Relaxed structures: amorphous SiO2/HfO2 with an oxide layer of 75% W and 25% Gd

Each slab has the added oxide between SiO2 below and HfO2 above. Learned potentials melted, quenched and relaxed it. DFT then relaxed only its middle, for up to 12 steps.

A slab (Gd2Hf24O117Si24W6), relaxed in r2SCAN:
173
Lattice="10.5 0 0 0 10.5 0 0 0 30" pbc="T T F"
O 0.204 5.249 5.042
O 2.096 7.242 5.175
O 9.776 2.42 5.297
O 7.091 1.838 5.442
O 10 7.893 5.398
O 7.37 8.236 5.38
O 4.869 7.239 5.511
O 8.949 10.359 5.506
Si 0.604 6.722 5.663
Si 8.625 1.405 5.929
Si 10.411 3.842 5.879
O 4.255 3.054 6.047
Si 3.409 7.758 6.02
Si 8.78 8.806 5.979
O 3.461 9.398 6.045
Si 6.324 7.329 6.233
Si 5.748 2.313 6.33
O 7.015 5.874 6.422
O 1.421 3.504 6.462
O 9.135 4.276 6.792
O 5.224 0.851 6.851
O 2.651 1.291 7.038
Si 2.862 2.906 6.969
Si 3.783 0.12 7.076
O 6.499 3.457 7.202
Si 7.624 4.631 7.246
O 0.657 6.54 7.28
O 3.221 7.095 7.498
O 8.755 1.414 7.572
O 8.639 8.682 7.627
O 6.136 8.044 7.697
Si 1.826 6.92 8.321
O 3.176 3.6 8.427
O 3.758 9.966 8.537
Si 7.291 8.768 8.587
O 7.843 4.937 8.81
O 7.026 10.352 8.834
Si 8.248 0.922 9.03
O 1.733 5.637 9.295
O 2.004 8.189 9.454
O 7.916 2.322 9.721
Si 2.762 4.46 9.72
Si 3.351 9.121 9.809
O 9.207 0.074 10.009
O 7.257 8.015 10.026
Si 7.808 3.892 10.073
O 4.632 8.267 10.249
O 4.07 5.169 10.306
O 2.089 3.48 10.781
O 6.404 3.892 10.852
O 9.087 4.29 11.008
O 0.341 1.578 11.117
Si 6.003 7.949 11.072
O 3.027 10.105 11.091
Si 9.859 0.341 11.485
O 4.713 1.814 11.458
Si 4.372 5.674 11.84
O 5.774 6.519 11.752
Si 1.319 2.59 11.875
Si 5.592 3.105 12.007
O 0.106 9.56 12.027
Si 3.642 0.769 12.122
O 6.253 9.067 12.223
O 3.166 6.573 12.36
Gd 1.478 7.96 12.435
O 8.739 0.912 12.568
O 10.386 6.446 12.574
O 2.413 1.661 12.674
O 4.656 4.264 12.66
W 9.527 4.901 12.748
O 0.461 3.546 12.827
O 6.653 2.47 13.044
O 7.896 5.305 13.142
O 4.337 10.442 13.339
Si 7.681 1.407 13.673
Si 5.699 9.595 13.65
O 6.818 0.128 14.289
O 1.912 8.512 14.529
O 9.669 4.398 14.663
O 5.548 8.446 14.748
O 8.222 1.95 15.098
O 1.707 5.953 15.806
O 6.898 4.222 15.934
W 8.658 3.989 16.117
O 0.928 3.118 16.203
O 10.467 7.796 16.302
W 1.724 8.107 16.256
O 3.725 7.777 16.434
O 3.764 4.259 16.61
Hf 7.39 0.605 16.723
W 1.991 4.47 16.708
W 5.495 8.1 16.674
O 7.262 9.03 16.681
O 6.142 6.439 16.838
O 5.034 10.307 16.796
O 5.783 2.181 16.914
O 9.301 0.226 17.108
O 9.025 5.441 17.101
O 1.759 9.697 17.092
O 2.745 1.603 17.18
O 9.001 2.688 17.312
Hf 0.333 1.429 17.465
Hf 5.624 4.168 17.53
Gd 8.743 7.62 17.672
W 4.306 1.138 17.865
O 2.106 7.438 18.246
O 1.602 4.844 18.433
O 5.499 8.295 18.54
O 6.859 0.642 18.695
O 0.83 0.287 19.041
O 0.262 2.616 19.045
O 4.554 2.763 18.953
O 6.852 4.076 19.084
O 10.383 8.178 19.109
O 3.661 0.03 19.177
O 4.67 5.551 19.163
Hf 2.014 9.196 19.321
Hf 2.794 6.24 19.708
O 7.851 7.508 19.89
O 9.504 4.931 20.25
Hf 0.81 4.051 20.358
Hf 5.761 7.63 20.378
O 3.586 7.907 20.367
Hf 7.138 0.64 20.578
Hf 4.873 4.007 20.576
O 2.952 4.289 20.564
Hf 10.393 0.905 20.677
O 8.694 2.095 20.739
Hf 7.922 4.009 20.712
O 8.848 9.989 20.718
Hf 9.545 8.101 20.799
O 1.243 6.05 21.041
O 0.956 9.433 21.138
O 6.251 2.491 21.195
O 6.324 5.613 21.197
O 6.264 9.39 21.173
O 1.137 2.328 21.314
O 5.005 0.629 22.825
O 10.257 0.63 22.824
O 5.005 4.13 22.827
O 10.256 4.129 22.822
O 5.006 7.628 22.823
O 10.255 7.635 22.823
O 2.284 0.634 23.018
O 7.534 0.627 23.024
O 2.284 4.133 23.02
O 7.532 4.126 23.02
O 2.283 7.635 23.016
O 7.533 7.63 23.022
Hf 1.17 2.383 23.307
Hf 6.418 2.376 23.31
Hf 1.17 5.884 23.304
Hf 6.419 5.878 23.309
Hf 1.167 9.384 23.305
Hf 6.419 9.379 23.31
Hf 3.753 0.63 24.41
Hf 9.007 0.628 24.412
Hf 3.755 4.131 24.412
Hf 9.006 4.128 24.407
Hf 3.753 7.632 24.407
Hf 9.006 7.631 24.41
O 2.608 2.383 24.836
O 5.05 2.379 24.784
O 7.859 2.379 24.837
O 10.301 2.382 24.78
O 2.61 5.884 24.831
O 5.052 5.883 24.783
O 7.861 5.878 24.832
O 10.302 5.883 24.777
O 2.603 9.383 24.835
O 5.044 9.379 24.777
O 7.855 9.38 24.843
O 10.297 9.384 24.779

A slab (Gd2Hf24O117Si24W6), relaxed in r2SCAN:
173
Lattice="10.5 0 0 0 10.5 0 0 0 30" pbc="T T F"
O 7.592 0.254 5.064
O 5.003 0.852 5.054
O 8.409 8.034 5.069
O 2.281 0.068 5.34
O 10.147 10.115 5.29
O 7.334 5.437 5.441
O 4.732 4.597 5.504
O 6.743 2.852 5.609
Si 8.635 9.6 5.591
Si 6.46 1.243 5.724
O 3.147 2.494 5.807
O 2.041 4.934 5.777
Si 3.574 0.929 5.852
O 9.927 5.965 5.874
Si 8.407 6.592 5.899
Si 6.264 4.363 6.059
Si 3.355 4.049 6.192
Si 0.918 10.482 6.238
Si 0.693 5.272 6.645
O 0.814 1.424 6.961
O 8.428 9.501 7.201
O 3.861 0.274 7.328
O 6.341 0.931 7.317
O 0.218 3.897 7.31
O 7.872 6.981 7.392
O 0.94 9.397 7.442
O 5.873 8.886 7.508
O 6.105 4.55 7.691
O 3.555 4.084 7.818
O 1.153 6.205 7.873
Si 7.405 8.448 7.896
Si 5.293 10.36 7.969
Si 0.314 2.493 8.051
O 9.287 2.164 8.444
Si 4.897 4.13 8.731
Si 0.572 9.412 9.029
O 5.295 2.671 9.286
Si 0.816 6.551 9.392
O 0.017 7.949 9.414
O 9.861 10.394 9.418
O 1.173 2.447 9.453
O 7.55 8.539 9.515
O 5.205 0.088 9.562
Si 9.007 1.225 9.725
O 1.936 9.779 9.859
O 7.452 1.138 9.995
O 4.71 5.074 10.003
Si 5.891 1.456 10.145
O 10.442 5.421 10.169
O 2.208 6.769 10.188
O 5.569 7.38 10.759
Si 0.737 2.232 11.035
Si 6.977 8.144 10.967
O 9.649 1.892 11.059
Si 5.067 5.941 11.314
Si 2.298 10.058 11.419
O 1.536 1 11.709
O 5.574 1.796 11.69
Si 0.08 5.034 11.754
Si 2.323 6.967 11.8
O 7.96 7.166 11.828
O 0.884 3.615 11.867
O 3.747 0.034 11.992
O 6.681 9.42 11.959
O 6.291 5.234 12.146
O 2.261 8.564 12.143
O 10.314 9.514 12.069
O 3.716 6.211 12.189
O 9.096 4.931 12.413
O 1.037 6.175 12.444
Si 7.735 5.8 12.719
Si 4.545 1.198 12.77
O 3.837 2.283 13.693
O 5.282 7.918 13.804
O 8.262 9.008 13.809
W 9.974 9.543 13.754
O 5.462 0.385 13.914
W 6.333 9.259 13.854
O 0.284 0.727 14.257
O 7.593 5.941 14.326
O 0.423 8.213 14.474
O 6.689 9.239 15.697
Gd 4.071 2.505 15.787
O 9.568 9.907 15.912
O 1.928 2.014 16.029
O 1.346 6.416 16.012
W 0.703 0.745 16.12
Gd 7.319 5.929 16.44
O 6.085 3.529 16.505
O 4.351 0.373 16.639
O 3.376 4.603 16.6
Hf 0.224 8.085 16.588
O 1.601 9.766 16.584
O 8.744 7.557 16.801
O 3.851 7.861 16.777
O 7.639 1.187 16.927
O 8.561 4.138 17.103
Hf 8.007 9.539 17.258
W 2.183 5.652 17.42
O 10.297 1.352 17.555
W 7.389 2.829 17.574
W 4.442 9.32 17.555
O 0.955 4.514 18.018
O 6.128 9.001 18.139
O 1.129 7.244 18.309
O 9.914 9.216 18.264
O 6.484 5.653 18.791
O 6.214 2.778 19.038
O 3.391 5.885 19.014
O 3.432 9.528 19.04
O 8.659 2.643 19.246
O 3.574 3.038 19.174
O 8.034 10.29 19.225
Hf 9.901 0.75 19.523
Hf 4.976 4.446 19.52
O 9.277 6.128 19.519
Hf 10.138 4.195 19.699
Hf 10.291 7.933 19.783
O 0.653 2.337 20.002
O 0.705 9.993 20.281
O 1.249 4.705 20.739
Hf 7.499 6.143 20.66
Hf 2.473 2.784 20.751
O 6.469 7.823 20.752
Hf 7.356 2.509 20.94
Hf 2.605 6.254 20.899
Hf 2.557 9.558 20.872
O 6.364 4.401 21.03
O 1.28 7.714 21.018
Hf 7.233 9.641 20.956
O 6.268 0.882 21.147
O 3.216 0.94 21.257
O 8.906 0.988 21.319
O 8.923 4.303 21.305
O 3.77 4.497 21.295
O 8.92 8.118 21.259
O 3.729 7.927 21.353
O 2.504 2.685 22.951
O 7.753 2.688 22.962
O 2.501 6.189 22.955
O 7.749 6.191 22.968
O 2.5 9.68 22.951
O 7.747 9.684 22.964
O 5.032 6.185 23.149
O 5.033 2.684 23.152
O 10.28 2.686 23.156
O 10.278 6.186 23.156
O 5.029 9.682 23.157
O 10.276 9.682 23.16
Hf 3.919 0.933 23.434
Hf 9.168 0.934 23.446
Hf 3.918 4.434 23.434
Hf 9.165 4.435 23.449
Hf 3.915 7.932 23.437
Hf 9.162 7.934 23.45
Hf 1.258 2.682 24.539
Hf 6.503 2.683 24.546
Hf 1.252 6.183 24.542
Hf 6.497 6.183 24.549
Hf 1.256 9.68 24.541
Hf 6.501 9.682 24.549
O 2.551 0.931 24.905
O 7.798 0.936 24.917
O 2.551 4.43 24.908
O 7.797 4.431 24.923
O 2.551 7.936 24.915
O 7.797 7.938 24.929
O 0.111 0.934 24.968
O 5.356 0.935 24.968
O 0.11 4.436 24.97
O 5.354 4.436 24.965
O 0.109 7.931 24.973
O 5.354 7.93 24.968

A slab (Gd2Hf24O117Si24W6), relaxed in r2SCAN:
173
Lattice="10.5 0 0 0 10.5 0 0 0 31" pbc="T T F"
O 1.678 7.81 5.484
O 2.26 10.498 5.717
O 1.025 2.388 5.927
O 9.948 6.637 5.949
O 1.518 5.007 5.982
O 4.038 8.484 6.136
Si 2.509 8.99 6.242
O 7.526 5.428 6.255
Si 1.042 6.544 6.266
Si 2.102 1.363 6.592
O 3.497 2.172 6.582
O 5.216 6.1 6.617
O 5.687 0.768 6.742
O 5.747 3.474 6.657
Si 0.705 3.779 6.702
O 9.637 4.157 6.675
Si 9.001 5.64 6.804
Si 6.244 4.941 7.103
Si 4.938 7.596 7.145
Si 4.978 2.168 7.197
O 6.199 8.6 7.417
O 2.074 9.091 7.795
O 1.365 6.654 7.865
Si 6.011 10.142 7.883
O 1.629 1.094 8.141
O 0.963 3.523 8.304
O 8.922 6.267 8.296
O 4.189 7.248 8.513
O 7.383 0.137 8.551
O 9.574 1.588 8.6
O 6.573 4.87 8.71
O 4.911 2.234 8.84
Si 1.471 7.997 8.79
Si 0.591 2.062 8.944
O 4.709 10.22 8.909
O 3.75 4.82 9.186
O 10.448 8.305 9.217
Si 8.236 1.189 9.419
Si 9.329 7.222 9.541
O 7.378 2.54 9.771
Si 4.032 3.295 9.759
Si 3.63 6.385 9.758
Si 7.432 4.156 10.004
O 2.255 7.236 10.035
O 8.049 8.069 10.06
O 2.595 2.792 10.216
O 0.42 1.891 10.547
Si 4.732 9.91 10.55
O 8.963 4.259 10.576
O 10.168 6.393 10.632
O 8.672 0.234 10.68
Si 7.812 9.392 10.987
O 6.301 9.928 10.963
O 4.156 8.548 11.127
O 4.787 3.428 11.194
O 6.743 4.975 11.254
O 4.307 6.091 11.274
O 3.954 0.578 11.381
Si 1.49 2.718 11.404
Si 10.004 5.085 11.531
O 0.849 4.174 11.773
Si 5.244 4.847 11.807
O 8.13 8.879 12.49
O 2.065 1.846 12.612
Si 3.235 0.723 12.838
O 9.657 5.794 12.988
O 9.337 2.286 13.197
Gd 3.809 7.875 13.17
O 5.026 4.834 13.405
O 2.728 9.827 13.504
O 6.643 2.802 13.749
O 4.348 1.435 13.834
O 0.248 8.452 13.84
O 5.73 8.828 13.83
Si 7.304 9.115 13.835
O 1.997 6.479 13.899
W 8.079 1.95 14.318
O 7.688 0.132 14.368
W 4.53 3.223 14.395
W 0.312 6.365 14.424
O 2.819 3.531 14.538
O 0.995 0.933 14.868
O 7.773 7.985 14.968
O 0.214 4.717 15.094
W 0.814 9.662 15.097
O 4.792 6.93 15.316
O 8.689 2.644 15.9
Gd 0.864 2.848 15.95
O 5.101 3.241 16.012
W 6.197 7.717 15.996
O 0.017 7.111 16.059
O 9.9 9.733 16.232
O 1.879 9.002 16.362
O 5.747 9.29 16.687
O 2.369 3.834 17.06
O 6.784 6.767 17.398
O 7.16 0.92 17.542
Hf 0.076 8.42 17.758
O 10.308 2.055 17.925
O 4.096 0.395 18.037
Hf 8.29 2.498 18.024
W 5.8 0.007 18.384
O 7.212 4.06 18.441
Si 2.789 3.828 18.553
O 9.422 7.019 18.584
O 4.315 3.864 19.069
O 1.431 7.737 19.051
Hf 7.566 5.911 19.178
O 9.693 9.713 19.159
O 2.192 2.432 19.336
O 5.917 8.93 19.288
O 1.876 4.885 19.479
O 9.312 4.791 19.607
O 1.905 10.393 19.608
Hf 0.209 1.011 19.686
O 5.712 1.06 19.86
O 8.671 1.947 19.938
Hf 0.326 6.189 19.904
Hf 3.614 1.051 20.062
O 5.748 6.099 20.169
O 7.829 7.308 20.729
Hf 5.202 4.214 20.865
O 3.771 7.871 20.987
Hf 2.038 8.812 20.973
Hf 9.097 3.525 21.138
Hf 5.746 8.033 21.117
Hf 9.011 8.929 21.066
O 0.382 2.398 21.157
Hf 2.03 3.629 21.192
O 3.797 2.564 21.323
O 0.232 7.627 21.269
O 7.242 4.375 21.409
O 7.215 9.705 21.543
O 0.121 10.228 21.527
O 0.29 4.887 21.592
O 3.594 5.041 21.623
O 3.513 10.308 21.554
O 1.96 3.668 23.192
O 5.462 3.668 23.193
O 8.962 3.67 23.195
O 1.962 8.918 23.181
O 5.459 8.921 23.182
O 8.962 8.924 23.18
O 1.961 0.944 23.376
O 5.461 0.945 23.379
O 8.961 0.949 23.377
O 1.962 6.192 23.387
O 5.462 6.193 23.385
O 8.962 6.195 23.375
Hf 0.21 5.078 23.676
Hf 3.711 5.078 23.677
Hf 7.212 5.077 23.677
Hf 0.21 10.33 23.663
Hf 3.71 10.328 23.661
Hf 7.211 10.331 23.662
Hf 1.961 2.41 24.771
Hf 5.461 2.41 24.773
Hf 8.961 2.411 24.775
Hf 1.962 7.667 24.768
Hf 5.462 7.667 24.768
Hf 8.962 7.665 24.762
O 0.212 3.704 25.148
O 3.71 3.704 25.146
O 7.21 3.703 25.15
O 0.21 8.956 25.134
O 3.709 8.957 25.135
O 7.208 8.957 25.131
O 0.211 1.261 25.194
O 3.709 1.262 25.192
O 7.211 1.262 25.196
O 0.207 6.516 25.197
O 3.712 6.517 25.2
O 7.215 6.518 25.197

A slab (Gd2Hf24O117Si24W6), relaxed in r2SCAN:
173
Lattice="10.5 0 0 0 10.5 0 0 0 30" pbc="T T F"
O 0.426 2.668 5.01
O 3.056 2.138 5.132
O 5.72 2.302 5.075
O 8.345 2.953 5.163
O 6.562 4.777 5.641
Si 6.883 3.196 5.77
Si 4.426 1.811 5.923
Si 9.728 3.36 5.871
Si 1.737 2.535 5.966
O 10.031 4.957 5.996
O 4.343 6.039 5.965
O 3.531 8.483 6.043
O 1.696 6.511 6.144
O 4.562 0.267 6.3
Si 3.181 6.99 6.545
O 1.871 3.975 6.734
Si 5.746 5.693 6.69
Si 0.891 5.282 6.836
O 1.403 1.349 7.042
O 6.633 6.939 7.178
Si 4.098 9.515 7.166
O 4.299 2.592 7.346
O 6.863 2.815 7.365
O 9.836 2.84 7.425
O 9.449 0.381 7.9
Si 0.095 1.511 7.998
O 5.412 4.876 8.051
O 5.341 8.984 8.055
Si 5.512 3.273 8.165
O 3.284 7.019 8.18
O 7.892 8.933 8.227
O 2.936 9.624 8.318
O 0.522 5.616 8.374
Si 6.588 8.017 8.382
Si 8.723 10.021 9.063
Si 2.778 8.249 9.179
O 1.233 7.891 9.455
O 0.415 1.671 9.575
O 5.619 2.894 9.693
Si 0.723 6.387 9.777
O 6.324 7.296 9.806
O 7.935 0.682 9.905
O 9.42 9.16 10.256
O 9.785 6.537 10.486
O 3.504 8.399 10.591
O 1.83 5.714 10.815
O 6.293 9.577 10.983
Si 0.655 1.862 11.15
Si 7.251 0.306 11.321
Si 5.483 2.752 11.253
Si 9.348 7.889 11.31
Si 6.387 7.978 11.284
O 1.331 3.296 11.379
O 3.979 2.23 11.509
O 1.743 0.74 11.627
O 6.487 1.633 11.839
O 7.835 7.608 11.865
O 9.844 1.838 12.102
O 6.142 4.056 12.063
Si 1.762 4.674 12.055
Si 3.783 8.6 12.186
Si 3.165 1.071 12.337
O 5.183 7.732 12.337
O 4.023 10.226 12.441
O 10.281 8.131 12.55
O 8.19 10.432 12.577
O 3.037 4.387 13.062
O 0.573 5.178 13.056
O 2.653 8.178 13.201
Si 9.175 0.981 13.335
O 8.449 4.582 13.462
W 6.843 3.435 13.743
O 2.792 1.8 13.773
O 5.103 2.752 13.909
O 8.059 2.063 14.085
Si 3.534 3.212 14.104
Gd 0.852 8.852 14.169
O 10.219 0.287 14.279
W 9.927 4.98 14.504
O 6.517 4.445 15.135
O 10.269 6.695 15.145
O 0.369 3.685 15.273
O 3.446 3.725 15.64
O 8.871 4.715 16.14
O 1.68 8.13 16.239
O 6.733 9.171 16.239
O 5.696 1.759 16.307
O 4.082 10.002 16.557
O 9.63 9.187 16.744
O 2.149 5.77 17.116
Hf 0.146 7.18 17.115
O 9.747 1.597 17.194
O 1.558 0.124 17.261
Gd 7.046 5.197 17.297
O 8.417 7.102 17.29
W 3.014 4.278 17.401
W 4.864 0.875 17.524
O 1.559 3.241 17.523
Hf 9.982 3.597 17.485
W 7.785 8.82 17.547
O 4.835 5.169 17.667
Hf 2.793 8.969 17.677
W 10.399 0.106 17.93
O 3.978 2.294 18.34
O 10.376 5.551 18.282
O 6.262 0.311 18.502
O 7.957 3.592 18.465
O 0.664 8.565 18.624
O 8.558 10.162 18.684
O 3.595 7.534 18.995
O 6.803 8.33 19.057
O 3.64 10.127 19.127
O 10.417 3.337 19.43
O 3.215 4.397 19.39
O 6.764 5.712 19.603
Hf 4.702 5.821 19.65
O 0.195 0.45 19.699
Hf 7.179 0.324 20.348
Hf 0.035 5.328 20.337
Hf 7.282 3.505 20.408
O 5.809 1.963 20.461
Hf 3.864 2.739 20.52
O 9.165 6.978 20.538
O 1.244 6.861 20.599
Hf 3.798 8.794 20.629
O 8.444 1.817 20.687
Hf 0.175 8.48 20.651
O 2.262 1.704 20.819
Hf 7.235 7.479 20.831
Hf 0.393 2.209 20.91
O 5.177 7.193 21.022
O 5.22 4.327 21.081
O 8.838 4.465 21.235
O 1.901 9.397 21.212
O 8.566 9.416 21.152
O 5.536 9.749 21.169
O 1.439 4.172 21.256
O 0.072 3.056 22.798
O 3.574 3.056 22.795
O 7.082 3.054 22.799
O 0.071 8.308 22.788
O 3.573 8.309 22.788
O 7.077 8.303 22.79
O 0.071 0.335 22.982
O 3.576 0.334 22.984
O 7.075 0.331 22.98
O 0.07 5.582 22.99
O 3.571 5.581 22.991
O 7.074 5.58 22.991
Hf 1.819 4.467 23.281
Hf 5.322 4.469 23.282
Hf 8.822 4.463 23.285
Hf 1.821 9.72 23.268
Hf 5.324 9.717 23.272
Hf 8.823 9.714 23.268
Hf 0.072 1.799 24.378
Hf 3.575 1.803 24.377
Hf 7.075 1.796 24.377
Hf 0.07 7.056 24.374
Hf 3.57 7.056 24.375
Hf 7.073 7.053 24.377
O 1.819 8.348 24.741
O 5.318 8.349 24.746
O 8.822 8.346 24.746
O 8.821 0.648 24.798
O 1.822 0.653 24.797
O 5.327 0.653 24.8
O 1.824 3.094 24.752
O 5.322 3.095 24.752
O 8.823 3.091 24.76
O 1.819 5.907 24.805
O 5.322 5.909 24.804
O 8.82 5.904 24.807

A slab (Gd2Hf24O117Si24W6), relaxed in r2SCAN:
173
Lattice="10.5 0 0 0 10.5 0 0 0 31" pbc="T T F"
O 8.34 2.939 5.431
O 9.342 5.638 5.67
O 2.795 9.296 5.861
O 4.373 0.968 6.019
O 0.444 3.66 6.029
O 0.24 7.899 5.995
Si 9.357 4.074 6.117
O 2.63 5.498 6.136
O 7.881 7.636 6.391
O 5.598 9.187 6.441
Si 9.432 7.019 6.538
O 2.979 3.093 6.636
O 5.832 3.13 6.559
Si 4.148 9.952 6.567
O 5.072 6.774 6.729
Si 1.552 8.604 6.734
Si 7.42 2.819 6.839
Si 1.805 4.212 6.761
Si 4.413 2.364 6.867
Si 6.339 7.835 7.006
Si 3.541 6.37 7.184
O 8.438 3.956 7.515
O 2.469 7.542 7.599
O 0.802 9.751 7.598
O 7.462 1.465 7.773
O 9.897 6.681 8.078
O 1.189 4.68 8.218
O 3.784 10.035 8.159
O 4.423 2.023 8.456
O 3.766 5.393 8.459
O 6.7 7.83 8.583
Si 0.62 0.262 8.837
O 9.77 1.144 8.823
O 1.883 1.278 8.837
Si 3.447 0.871 9.021
Si 0.252 5.694 9.079
Si 8.202 1.289 9.227
O 5.932 4.196 9.512
Si 4.671 5.207 9.77
O 0.964 6.854 10.017
O 0.458 9.648 10.035
O 7.623 0.038 10.055
O 9.825 4.838 10.1
Si 6.72 7.414 10.149
O 7.803 2.505 10.196
O 5.384 6.535 10.361
O 3.905 0.47 10.509
O 8.134 6.733 10.636
Si 6.657 3.461 10.778
Si 1.025 8.295 10.774
O 3.692 4.637 10.897
O 2.591 8.666 11.006
O 6.532 8.611 11.205
Si 8.825 5.383 11.254
Si 7.361 9.96 11.551
Si 3.151 10.054 11.615
O 7.534 4.499 11.661
O 5.489 2.95 11.773
O 1.956 0.535 12.094
O 0.286 8.157 12.22
O 8.795 9.77 12.225
Si 4.215 3.898 12.257
O 6.435 0.233 12.646
O 2.969 2.953 12.615
O 9.648 5.371 12.675
O 4.065 9.637 12.847
Si 1.875 1.868 12.994
Si 9.837 9.031 13.219
O 0.362 2.288 13.262
O 4.649 4.959 13.36
Si 5.413 9.968 13.679
O 0.161 10.119 14.094
Gd 5.846 6.439 14.333
O 9.031 8.171 14.337
O 6.002 8.616 14.279
W 9.414 4.83 14.487
O 2.254 1.461 14.56
O 4.858 0.523 14.837
O 7.736 5.342 14.825
Hf 0.053 1.303 15.108
O 9.612 3.19 15.247
O 10.471 5.834 15.379
O 8.956 0.405 15.998
W 3.413 0.854 15.982
Hf 8.781 8.823 16.215
O 6.889 2.087 16.294
O 5.42 6.521 16.474
O 1.389 0.674 16.643
O 3.913 2.153 16.961
O 3.507 9.845 16.968
O 8.201 7.058 17.085
O 7.157 9.634 17.136
O 2.158 7.525 17.321
W 7.47 0.949 17.432
O 10.289 8.856 17.444
W 6.684 6.281 17.73
Hf 1.609 9.463 17.757
O 3.387 4.922 17.855
O 6.729 4.562 18.084
O 0.612 5.077 18.292
O 8.907 1.512 18.397
W 2.144 6.054 18.37
O 5.973 1.042 18.707
O 6.11 6.846 19.325
O 1.177 9.741 19.645
O 3.306 6.452 19.842
O 3.551 2.798 19.947
Gd 4.846 4.773 19.949
O 0.961 6.84 19.931
O 3.643 10.487 19.861
O 8.929 6.713 20.041
O 0.764 3.108 20.05
O 8.819 3.405 20.102
W 4.824 1.347 20.182
Hf 10.215 4.943 20.236
O 9.017 10.105 20.184
Hf 9.882 1.609 20.268
Hf 10.155 8.402 20.382
O 5.969 2.897 20.539
O 5.927 0.562 21.398
O 1.015 1.189 21.546
Hf 2.2 3.081 21.515
O 6.4 5.146 21.502
Hf 7.499 6.777 21.504
O 6.467 8.418 21.453
Hf 2.352 10.078 21.505
Hf 7.541 3.455 21.612
Hf 2.309 6.738 21.607
Hf 7.571 9.989 21.62
O 1.103 4.963 21.663
O 1.023 8.466 21.83
O 8.644 1.534 21.919
O 3.573 4.841 21.948
O 3.583 1.415 22.008
O 8.908 4.997 22.04
O 3.505 8.404 22.025
O 8.931 8.369 22.057
O 2.433 3.168 23.662
O 7.684 3.168 23.652
O 2.434 6.667 23.664
O 7.685 6.668 23.652
O 2.433 10.17 23.663
O 7.683 10.169 23.653
O 4.958 3.163 23.858
O 10.211 3.165 23.853
O 4.959 6.663 23.856
O 10.212 6.665 23.851
O 4.958 10.164 23.858
O 10.21 10.163 23.854
Hf 3.845 1.414 24.15
Hf 9.098 1.414 24.138
Hf 3.845 4.913 24.149
Hf 9.097 4.914 24.137
Hf 3.847 8.413 24.148
Hf 9.098 8.414 24.137
Hf 1.18 3.163 25.245
Hf 6.435 3.163 25.239
Hf 1.18 6.663 25.245
Hf 6.434 6.662 25.239
Hf 1.181 10.163 25.245
Hf 6.434 10.162 25.24
O 2.475 1.417 25.622
O 7.728 1.416 25.61
O 2.475 4.914 25.621
O 7.727 4.916 25.608
O 2.475 8.416 25.619
O 7.727 8.415 25.607
O 0.034 1.414 25.666
O 5.288 1.413 25.671
O 0.033 4.915 25.667
O 5.287 4.913 25.67
O 0.033 8.412 25.667
O 5.287 8.412 25.67
